Relaxed structures: Sr2AlNbO6

In Sr2AlNbO6, one Sr atom in 8 was replaced by Rb or In. All runs used one cell of 40 atoms, in which the atoms and the lattice relaxed.

Rb substituting for Sr in Sr2AlNbO6 (Fm-3m), 1 in 8, relaxed in r2SCAN:
{"group": "P-43m", "cell": {"a": 7.805}, "sites": [["Al", "4e", 0.2508, 0.2508, 0.7492], ["Nb", "4e", 0.2491, 0.2491, 0.2491], ["O", "12i", 0.0044, 0.256, 0.744], ["O", "12i", 0.2514, 0.2514, 0.5043], ["Rb", "1a", 0, 0, 0], ["Sr", "1b", 0.5, 0.5, 0.5], ["Sr", "3c", 0, 0.5, 0.5], ["Sr", "3d", 0, 0, 0.5]]}

Rb substituting for Sr in Sr2AlNbO6 (Fm-3m), 1 in 8, relaxed in PBEsol:
{"group": "P-43m", "cell": {"a": 7.781}, "sites": [["Al", "4e", 0.2507, 0.2507, 0.7493], ["Nb", "4e", 0.2492, 0.2492, 0.2492], ["O", "12i", 0.0043, 0.2561, 0.7439], ["O", "12i", 0.2515, 0.2515, 0.5043], ["Rb", "1a", 0, 0, 0], ["Sr", "1b", 0.5, 0.5, 0.5], ["Sr", "3c", 0, 0.5, 0.5], ["Sr", "3d", 0, 0, 0.5]]}

Rb substituting for Sr in Sr2AlNbO6 (Fm-3m), 1 in 8, relaxed in r2SCAN+D3(BJ):
{"group": "P-43m", "cell": {"a": 7.781}, "sites": [["Al", "4e", 0.2507, 0.2507, 0.7493], ["Nb", "4e", 0.249, 0.249, 0.249], ["O", "12i", 0.0047, 0.256, 0.744], ["O", "12i", 0.2514, 0.2514, 0.5044], ["Rb", "1a", 0, 0, 0], ["Sr", "1b", 0.5, 0.5, 0.5], ["Sr", "3c", 0, 0.5, 0.5], ["Sr", "3d", 0, 0, 0.5]]}

In substituting for Sr in Sr2AlNbO6 (Fm-3m), 1 in 8, spin-polarized, relaxed in r2SCAN:
{"group": "P-43m", "cell": {"a": 7.782}, "sites": [["Al", "4e", 0.2499, 0.2499, 0.7501], ["In", "1a", 0, 0, 0], ["Nb", "4e", 0.2494, 0.2494, 0.2494], ["O", "12i", 0.005, 0.2507, 0.7493], ["O", "12i", 0.2499, 0.2499, 0.5042], ["Sr", "1b", 0.5, 0.5, 0.5], ["Sr", "3c", 0, 0.5, 0.5], ["Sr", "3d", 0, 0, 0.5]]}

In substituting for Sr in Sr2AlNbO6 (Fm-3m), 1 in 8, spin-polarized, relaxed in PBEsol:
{"group": "P-43m", "cell": {"a": 7.762}, "sites": [["Al", "4e", 0.25, 0.25, 0.75], ["In", "1a", 0, 0, 0], ["Nb", "4e", 0.2495, 0.2495, 0.2495], ["O", "12i", 0.005, 0.2511, 0.7489], ["O", "12i", 0.2501, 0.2501, 0.5041], ["Sr", "1b", 0.5, 0.5, 0.5], ["Sr", "3c", 0, 0.5, 0.5], ["Sr", "3d", 0, 0, 0.5]]}

In substituting for Sr in Sr2AlNbO6 (Fm-3m), 1 in 8, spin-polarized, relaxed in r2SCAN+D3(BJ):
{"group": "P-43m", "cell": {"a": 7.759}, "sites": [["Al", "4e", 0.25, 0.25, 0.75], ["In", "1a", 0, 0, 0], ["Nb", "4e", 0.2494, 0.2494, 0.2494], ["O", "12i", 0.0052, 0.2506, 0.7494], ["O", "12i", 0.2499, 0.2499, 0.5044], ["Sr", "1b", 0.5, 0.5, 0.5], ["Sr", "3c", 0, 0.5, 0.5], ["Sr", "3d", 0, 0, 0.5]]}
